Relaxed structures: P-3m1 MgO2H2(0001) on Fm-3m KBr(110)

11 cells of MgO2H2(0001) on 3 of KBr(110), with [5-4-10] along [1-1-2]; the film is strained by +2.2% and −4.1% in the plane and +0.8% along its normal. The learned potential PET-MAD placed the film on the substrate, for up to three pairs of terminations. DFT then relaxed up to 6 Å on each side of the interface, with the rest of the substrate held and the rest of the film rigid, and the same atoms of each slab alone.

The interface (24 Br, 88 H, 24 K, 44 Mg and 88 O atoms), relaxed in r2SCAN+rVV10:
268
Lattice="4.6282 6.5452 0 -9.2563 6.5452 0 0 0 50.4" pbc="T T F"
Br -6.93 6.542 7.291
Br -2.302 6.542 7.291
Br 2.326 6.542 7.291
K -2.32 3.267 7.354
K 2.308 3.267 7.354
K -2.32 9.812 7.354
K -9.251 6.546 9.526
K -4.623 6.546 9.526
K 0.005 6.546 9.526
Br -4.631 3.275 9.561
Br -0.002 3.275 9.561
Br -4.631 9.82 9.561
K -2.314 3.273 11.888
K 2.314 3.273 11.888
Br -6.942 6.545 11.888
Br -2.314 6.545 11.888
Br 2.314 6.545 11.888
K -2.314 9.818 11.888
K 0 0 14.202
Br -4.628 3.273 14.202
Br 0 3.273 14.202
K -4.628 6.545 14.202
K 0 6.545 14.202
Br -4.628 9.818 14.202
K -2.314 3.273 16.516
K 2.314 3.273 16.516
Br -6.942 6.545 16.516
Br -2.314 6.545 16.516
Br 2.314 6.545 16.516
K -2.314 9.818 16.516
K 0 0 18.83
Br -4.628 3.273 18.83
Br 0 3.273 18.83
K -4.628 6.545 18.83
K 0 6.545 18.83
Br -4.628 9.818 18.83
K -2.325 3.265 21.06
K 2.324 3.294 21.067
K -2.315 9.819 21.121
Br -2.34 6.543 21.224
Br -6.909 6.556 21.22
Br 2.309 6.551 21.279
Br -0.006 3.282 23.19
Br 0.052 9.766 23.257
Br -4.676 9.883 23.265
K -4.621 6.538 23.649
K -0.101 6.494 23.618
K -9.163 6.631 23.568
H 2.279 6.597 25.165
H 0.243 2.216 25.293
H -2.774 2.999 25.253
H -5.589 4.022 25.256
H -0.198 4.378 25.266
H -2.946 5.352 25.324
H -6.319 7.742 25.296
H -0.614 8.376 25.327
H -3.589 9.135 25.274
H -6.396 10.132 25.264
H -4.034 11.344 25.304
O -3.123 5.961 26.046
O -0.189 4.798 26.134
O 2.322 6.605 26.119
O -6.079 7.217 26.063
O -0.587 7.828 26.119
O -4.001 11.91 26.083
O 0.256 1.846 26.182
O -2.699 3.062 26.21
O -5.65 4.198 26.201
O -3.535 9.005 26.225
O -6.49 10.14 26.22
Mg -6.824 5.583 27.094
Mg -1.338 6.191 27.114
Mg 4.127 6.773 27.135
Mg -4.281 7.385 27.132
Mg 1.609 4.984 27.178
Mg 1.194 7.994 27.21
Mg -0.905 3.214 27.279
Mg -3.866 4.401 27.265
Mg -7.224 8.573 27.287
Mg -1.752 9.17 27.285
Mg -4.699 10.346 27.305
O -5.02 5.812 28.187
O 0.456 6.373 28.189
O -7.957 6.929 28.192
O -2.483 7.522 28.206
O -1.626 1.585 28.255
O 0.906 3.41 28.312
O -2.044 4.611 28.273
O 3.409 5.206 28.255
O -5.41 8.724 28.3
O 0.062 9.348 28.321
O -2.881 10.563 28.301
H -5.101 5.957 29.134
H 0.378 6.378 29.146
H -8.011 6.799 29.143
H -1.565 1.549 29.213
H -1.986 4.737 29.223
H 3.353 5.347 29.204
H -2.511 7.418 29.161
H -2.753 10.702 29.243
H 1.016 3.465 29.265
H -5.281 8.675 29.251
H 0.17 9.324 29.276
H 0.225 1.826 29.85
H -2.684 3.03 29.851
H -5.618 4.168 29.853
H -0.221 4.71 29.854
H -3.301 5.89 29.864
H 2.164 6.6 29.859
H -6.257 7.232 29.862
H -0.72 7.795 29.853
H -3.51 9.014 29.854
H -6.455 10.122 29.853
H -4.121 11.796 29.866
O 0.196 1.824 30.81
O -2.75 3.014 30.81
O -5.695 4.204 30.81
O -0.225 4.799 30.81
O -3.17 5.989 30.81
O 2.299 6.584 30.81
O -6.115 7.179 30.81
O -0.646 7.774 30.81
O -3.591 8.964 30.81
O -6.536 10.154 30.81
O -4.012 11.939 30.81
Mg -0.94 3.197 31.857
Mg -3.885 4.387 31.857
Mg 1.585 4.982 31.857
Mg -6.83 5.577 31.857
Mg -1.361 6.172 31.857
Mg 4.109 6.767 31.857
Mg -4.306 7.362 31.857
Mg 1.164 7.957 31.857
Mg -7.251 8.552 31.857
Mg -1.781 9.147 31.857
Mg -4.727 10.337 31.857
O -1.655 1.593 32.903
O 0.87 3.378 32.903
O -2.075 4.569 32.903
O 3.394 5.164 32.903
O -5.021 5.758 32.903
O 0.449 6.354 32.903
O -7.966 6.949 32.903
O -2.496 7.544 32.903
O -5.441 8.734 32.903
O 0.028 9.329 32.903
O -2.917 10.519 32.903
H -1.63 1.616 33.867
H 0.894 3.401 33.867
H -2.051 4.591 33.867
H 3.418 5.186 33.867
H -4.996 5.781 33.867
H 0.473 6.376 33.867
H -7.942 6.971 33.867
H -2.472 7.566 33.867
H -5.417 8.756 33.867
H 0.053 9.351 33.867
H -2.893 10.541 33.867
H 0.171 1.8 34.457
H -2.774 2.99 34.457
H -5.719 4.18 34.457
H -0.249 4.775 34.457
H -3.194 5.965 34.457
H 2.275 6.56 34.457
H -6.14 7.155 34.457
H -0.67 7.75 34.457
H -3.615 8.94 34.457
H -6.56 10.13 34.457
H -4.036 11.915 34.457
O 0.196 1.824 35.421
O -2.75 3.014 35.421
O -5.695 4.204 35.421
O -0.225 4.799 35.421
O -3.17 5.989 35.421
O 2.299 6.584 35.421
O -6.115 7.179 35.421
O -0.646 7.774 35.421
O -3.591 8.964 35.421
O -6.536 10.154 35.421
O -4.012 11.939 35.421
Mg -0.94 3.197 36.467
Mg -3.885 4.387 36.467
Mg 1.585 4.982 36.467
Mg -6.83 5.577 36.467
Mg -1.361 6.172 36.467
Mg 4.109 6.767 36.467
Mg -4.306 7.362 36.467
Mg 1.164 7.957 36.467
Mg -7.251 8.552 36.467
Mg -1.781 9.147 36.467
Mg -4.727 10.337 36.467
O -1.655 1.593 37.513
O 0.87 3.378 37.513
O -2.075 4.569 37.513
O 3.394 5.164 37.513
O -5.021 5.758 37.513
O 0.449 6.354 37.513
O -7.966 6.949 37.513
O -2.496 7.544 37.513
O -5.441 8.734 37.513
O 0.028 9.329 37.513
O -2.917 10.519 37.513
H -1.63 1.616 38.477
H 0.894 3.401 38.477
H -2.051 4.591 38.477
H 3.418 5.186 38.477
H -4.996 5.781 38.477
H 0.473 6.376 38.477
H -7.942 6.971 38.477
H -2.472 7.566 38.477
H -5.417 8.756 38.477
H 0.053 9.351 38.477
H -2.893 10.541 38.477
H 0.156 1.789 39.111
H -2.789 2.979 39.111
H -5.734 4.169 39.111
H -0.265 4.764 39.111
H -3.21 5.954 39.111
H 2.26 6.549 39.111
H -6.155 7.144 39.111
H -0.685 7.739 39.111
H -3.631 8.929 39.111
H -6.576 10.119 39.111
H -4.051 11.904 39.111
O 0.191 1.815 40.068
O -2.754 3.005 40.068
O -5.699 4.195 40.068
O -0.229 4.79 40.068
O -3.175 5.98 40.068
O 2.295 6.575 40.068
O -6.12 7.17 40.068
O -0.65 7.765 40.068
O -3.595 8.955 40.068
O -6.541 10.146 40.068
O -4.016 11.931 40.068
Mg -0.949 3.188 41.121
Mg -3.894 4.378 41.121
Mg 1.576 4.973 41.121
Mg -6.839 5.568 41.121
Mg -1.37 6.163 41.121
Mg 4.1 6.758 41.121
Mg -4.315 7.353 41.121
Mg 1.155 7.948 41.121
Mg -7.26 8.543 41.121
Mg -1.79 9.138 41.121
Mg -4.736 10.328 41.121
O -1.67 1.58 42.153
O 0.854 3.365 42.153
O -2.091 4.555 42.153
O 3.378 5.15 42.153
O -5.036 5.745 42.153
O 0.433 6.34 42.153
O -7.982 6.935 42.153
O -2.512 7.53 42.153
O -5.457 8.72 42.153
O 0.012 9.315 42.153
O -2.933 10.505 42.153
H -1.63 1.618 43.106
H 0.895 3.403 43.106
H -2.051 4.593 43.106
H 3.419 5.188 43.106
H -4.996 5.783 43.106
H 0.474 6.378 43.106
H -7.941 6.973 43.106
H -2.471 7.568 43.106
H -5.417 8.758 43.106
H 0.053 9.353 43.106
H -2.892 10.543 43.106

The strained slab of P-3m1 MgO2H2(0001) alone (88 H, 44 Mg and 88 O atoms), relaxed in r2SCAN+rVV10:
220
Lattice="4.6282 6.5452 0 -9.2563 6.5452 0 0 0 32" pbc="T T F"
H 0.187 1.795 7.051
H -2.758 2.985 7.051
H -5.703 4.175 7.051
H -0.234 4.77 7.051
H -3.179 5.96 7.051
H 2.291 6.555 7.051
H -6.124 7.15 7.051
H -0.655 7.745 7.051
H -3.6 8.935 7.051
H -6.545 10.125 7.051
H -4.021 11.911 7.051
O 0.222 1.843 8.005
O -2.723 3.033 8.005
O -5.668 4.223 8.005
O -0.198 4.818 8.005
O -3.144 6.008 8.005
O 2.326 6.603 8.005
O -6.089 7.199 8.005
O -0.619 7.794 8.005
O -3.564 8.983 8.005
O -6.51 10.174 8.005
O -3.985 11.959 8.005
Mg -0.92 3.212 9.044
Mg -3.865 4.402 9.044
Mg 1.605 4.997 9.044
Mg -6.81 5.592 9.044
Mg -1.34 6.187 9.044
Mg 4.129 6.782 9.044
Mg -4.285 7.377 9.044
Mg 1.184 7.972 9.044
Mg -7.231 8.568 9.044
Mg -1.761 9.162 9.044
Mg -4.706 10.352 9.044
O -1.636 1.61 10.095
O 0.888 3.395 10.095
O -2.057 4.585 10.095
O 3.413 5.18 10.095
O -5.002 5.775 10.095
O 0.467 6.37 10.095
O -7.947 6.965 10.095
O -2.478 7.56 10.095
O -5.423 8.75 10.095
O 0.047 9.345 10.095
O -2.899 10.535 10.095
H -1.611 1.633 11.055
H 0.914 3.418 11.055
H -2.031 4.608 11.055
H 3.438 5.203 11.055
H -4.976 5.798 11.055
H 0.493 6.393 11.055
H -7.922 6.988 11.055
H -2.452 7.583 11.055
H -5.397 8.773 11.055
H 0.072 9.368 11.055
H -2.873 10.558 11.055
H 0.179 1.804 11.688
H -2.766 2.994 11.688
H -5.712 4.184 11.688
H -0.242 4.779 11.688
H -3.187 5.969 11.688
H 2.283 6.564 11.688
H -6.132 7.159 11.688
H -0.663 7.754 11.688
H -3.608 8.944 11.688
H -6.553 10.134 11.688
H -4.029 11.919 11.688
O 0.202 1.828 12.647
O -2.744 3.018 12.647
O -5.689 4.208 12.647
O -0.219 4.803 12.647
O -3.164 5.993 12.647
O 2.305 6.588 12.647
O -6.109 7.183 12.647
O -0.64 7.778 12.647
O -3.585 8.968 12.647
O -6.53 10.158 12.647
O -4.006 11.943 12.647
Mg -0.934 3.2 13.694
Mg -3.879 4.39 13.694
Mg 1.591 4.986 13.694
Mg -6.824 5.58 13.694
Mg -1.354 6.176 13.694
Mg 4.115 6.771 13.694
Mg -4.3 7.366 13.694
Mg 1.17 7.961 13.694
Mg -7.245 8.556 13.694
Mg -1.775 9.151 13.694
Mg -4.72 10.341 13.694
O -1.648 1.597 14.74
O 0.876 3.382 14.74
O -2.069 4.572 14.74
O 3.4 5.167 14.74
O -5.014 5.762 14.74
O 0.455 6.357 14.74
O -7.96 6.952 14.74
O -2.49 7.547 14.74
O -5.435 8.737 14.74
O 0.035 9.332 14.74
O -2.911 10.523 14.74
H -1.624 1.62 15.704
H 0.9 3.405 15.704
H -2.045 4.595 15.704
H 3.425 5.19 15.704
H -4.99 5.785 15.704
H 0.479 6.38 15.704
H -7.936 6.975 15.704
H -2.466 7.57 15.704
H -5.411 8.76 15.704
H 0.059 9.355 15.704
H -2.886 10.545 15.704
H 0.178 1.803 16.294
H -2.768 2.993 16.294
H -5.713 4.184 16.294
H -0.243 4.779 16.294
H -3.188 5.968 16.294
H 2.281 6.564 16.294
H -6.134 7.159 16.294
H -0.664 7.754 16.294
H -3.609 8.944 16.294
H -6.554 10.134 16.294
H -4.03 11.919 16.294
O 0.202 1.828 17.258
O -2.744 3.018 17.258
O -5.689 4.208 17.258
O -0.219 4.803 17.258
O -3.164 5.993 17.258
O 2.305 6.588 17.258
O -6.109 7.183 17.258
O -0.64 7.778 17.258
O -3.585 8.968 17.258
O -6.53 10.158 17.258
O -4.006 11.943 17.258
Mg -0.934 3.2 18.305
Mg -3.879 4.39 18.305
Mg 1.591 4.986 18.305
Mg -6.824 5.58 18.305
Mg -1.354 6.176 18.305
Mg 4.115 6.771 18.305
Mg -4.3 7.366 18.305
Mg 1.17 7.961 18.305
Mg -7.245 8.556 18.305
Mg -1.775 9.151 18.305
Mg -4.72 10.341 18.305
O -1.648 1.597 19.35
O 0.876 3.382 19.35
O -2.069 4.572 19.35
O 3.4 5.167 19.35
O -5.014 5.762 19.35
O 0.455 6.357 19.35
O -7.96 6.952 19.35
O -2.49 7.547 19.35
O -5.435 8.737 19.35
O 0.035 9.332 19.35
O -2.911 10.523 19.35
H -1.624 1.62 20.314
H 0.9 3.405 20.314
H -2.045 4.595 20.314
H 3.425 5.19 20.314
H -4.99 5.785 20.314
H 0.479 6.38 20.314
H -7.936 6.975 20.314
H -2.466 7.57 20.314
H -5.411 8.76 20.314
H 0.059 9.355 20.314
H -2.886 10.545 20.314
H 0.162 1.793 20.948
H -2.783 2.983 20.948
H -5.728 4.173 20.948
H -0.258 4.768 20.948
H -3.204 5.958 20.948
H 2.266 6.553 20.948
H -6.149 7.148 20.948
H -0.679 7.743 20.948
H -3.624 8.933 20.948
H -6.57 10.123 20.948
H -4.045 11.908 20.948
O 0.197 1.819 21.905
O -2.748 3.009 21.905
O -5.693 4.199 21.905
O -0.223 4.794 21.905
O -3.169 5.984 21.905
O 2.301 6.579 21.905
O -6.114 7.174 21.905
O -0.644 7.769 21.905
O -3.589 8.959 21.905
O -6.535 10.149 21.905
O -4.01 11.934 21.905
Mg -0.943 3.191 22.958
Mg -3.888 4.381 22.958
Mg 1.582 4.976 22.958
Mg -6.833 5.572 22.958
Mg -1.364 6.167 22.958
Mg 4.106 6.762 22.958
Mg -4.309 7.357 22.958
Mg 1.161 7.952 22.958
Mg -7.254 8.547 22.958
Mg -1.784 9.142 22.958
Mg -4.729 10.332 22.958
O -1.664 1.584 23.99
O 0.86 3.369 23.99
O -2.085 4.559 23.99
O 3.384 5.154 23.99
O -5.03 5.749 23.99
O 0.439 6.344 23.99
O -7.975 6.939 23.99
O -2.506 7.534 23.99
O -5.451 8.724 23.99
O 0.019 9.319 23.99
O -2.927 10.509 23.99
H -1.624 1.621 24.943
H 0.901 3.407 24.943
H -2.044 4.596 24.943
H 3.425 5.191 24.943
H -4.99 5.787 24.943
H 0.48 6.382 24.943
H -7.935 6.977 24.943
H -2.465 7.572 24.943
H -5.41 8.762 24.943
H 0.059 9.357 24.943
H -2.886 10.547 24.943
